Relaxed structures: Zn0.1875Cd0.8125Se/Hg0.25Zn0.1875Cd0.5625Se on InP(001)

Each layer is strained to the substrate's lattice, and an alloy is one quasirandom cell.

Bulk Hg0.25Zn0.1875Cd0.5625Se, strained in its (001) plane (9 Cd, 4 Hg, 16 Se and 3 Zn atoms), relaxed in r2SCAN+rVV10:
32
Lattice="8.3226 0 0 0 8.3226 0 0 0 12.5088" pbc="T T T"
Hg 4.252 0.037 0.811
Hg 8.23 0.036 0.81
Cd 4.244 4.125 0.82
Cd 8.238 4.125 0.818
Se 2.078 4.168 2.296
Se 2.079 8.32 2.324
Se 6.242 0.002 2.584
Se 6.243 4.156 2.551
Hg 2.078 2.09 3.929
Zn 6.251 2.091 3.907
Cd 2.076 6.234 3.922
Zn 6.248 6.228 3.917
Se 4.292 2.096 5.371
Se 8.194 2.083 5.387
Se 4.279 6.223 5.38
Se 8.206 6.239 5.395
Hg 4.232 0.008 7.004
Cd 8.258 0.009 6.998
Cd 4.224 4.151 7.012
Cd 8.259 4.152 7.008
Se 2.079 4.16 8.532
Se 2.068 8.318 8.543
Se 6.261 0.116 8.717
Se 6.241 4.055 8.7
Cd 2.081 2.08 10.16
Zn 6.241 2.093 10.167
Cd 2.079 6.236 10.154
Cd 6.239 6.244 10.156
Se 4.28 2.097 11.635
Se 8.203 2.096 11.634
Se 4.166 6.226 11.751
Se 8.314 6.225 11.75

A superlattice of the two layers (32 Cd, 7 Hg, 48 Se and 9 Zn atoms), relaxed in r2SCAN:
96
Lattice="8.3226 0 0 0 8.3226 0 0 0 37.4403" pbc="T T T"
Cd 8.282 4.171 0.674
Zn 8.277 8.299 0.702
Cd 4.207 4.177 0.755
Cd 4.194 8.305 0.761
Se 1.941 8.312 2.153
Se 6.376 8.309 2.248
Se 2.053 4.16 2.26
Se 6.277 4.164 2.36
Cd 1.991 2.044 3.825
Cd 1.99 6.267 3.835
Cd 6.328 2.042 3.896
Cd 6.328 6.27 3.914
Se 4.141 2.066 5.341
Se 4.139 6.247 5.351
Se 0.022 2.071 5.599
Se 0.024 6.237 5.609
Cd 4.158 4.154 6.943
Zn 0.014 8.318 6.95
Cd 4.159 8.322 6.949
Zn 0.013 4.15 6.956
Se 1.968 4.155 8.425
Se 6.363 4.156 8.412
Se 1.972 8.32 8.403
Se 6.36 8.319 8.39
Cd 2.007 2.063 10.025
Cd 6.322 2.062 10.022
Cd 2.007 6.252 10.023
Cd 6.322 6.252 10.02
Se 4.162 2.079 11.524
Se 4.162 6.238 11.523
Se 0.005 1.967 11.734
Se 0.005 6.347 11.732
Cd 4.143 4.158 13.131
Cd 4.15 8.321 13.138
Cd 0.014 4.157 13.199
Zn 0.018 8.318 13.197
Se 6.339 0.001 14.618
Se 1.989 -0.001 14.666
Se 6.217 4.158 14.737
Se 2.102 4.158 14.788
Cd 6.254 2.041 16.285
Cd 2.065 6.279 16.348
Cd 6.252 6.279 16.278
Cd 2.066 2.04 16.351
Se 4.189 2.072 17.914
Se 8.291 2.091 17.942
Se 8.288 6.236 17.93
Se 4.189 6.258 17.903
Cd 4.227 4.171 19.514
Hg 4.244 0.002 19.569
Hg 8.232 0 19.57
Cd 8.25 4.169 19.562
Se 2.088 4.201 21.037
Se 2.076 8.298 21.084
Se 6.226 4.176 21.265
Se 6.238 8.32 21.327
Hg 2.079 2.098 22.644
Zn 6.244 2.107 22.628
Cd 2.074 6.235 22.699
Zn 6.24 6.227 22.666
Se 4.289 2.103 24.098
Se 8.192 2.092 24.108
Se 4.282 6.228 24.138
Se 8.193 6.243 24.148
Hg 4.236 0.022 25.746
Cd 8.257 0.025 25.737
Cd 8.257 4.147 25.746
Cd 4.221 4.145 25.754
Se 2.069 0 27.284
Se 2.077 4.163 27.269
Se 6.24 4.056 27.436
Se 6.262 0.121 27.463
Cd 2.085 2.085 28.899
Zn 6.237 2.101 28.907
Cd 2.085 6.238 28.896
Cd 6.235 6.243 28.898
Se 4.282 2.125 30.376
Se 8.203 2.112 30.363
Se 4.168 6.208 30.5
Se 8.315 6.219 30.485
Hg 4.257 0.047 32.026
Hg 8.223 0.046 32.027
Cd 4.259 4.127 32.114
Cd 8.245 4.126 32.071
Se 2.079 0.018 33.525
Se 2.074 4.142 33.567
Se 6.241 0.007 33.797
Se 6.276 4.153 33.836
Cd 2.059 6.26 35.114
Hg 2.051 2.057 35.201
Zn 6.26 2.058 35.165
Zn 6.262 6.262 35.159
Se 4.289 2.08 36.614
Se 4.26 6.242 36.565
Se 8.224 6.352 36.64
Se 8.187 1.961 36.688
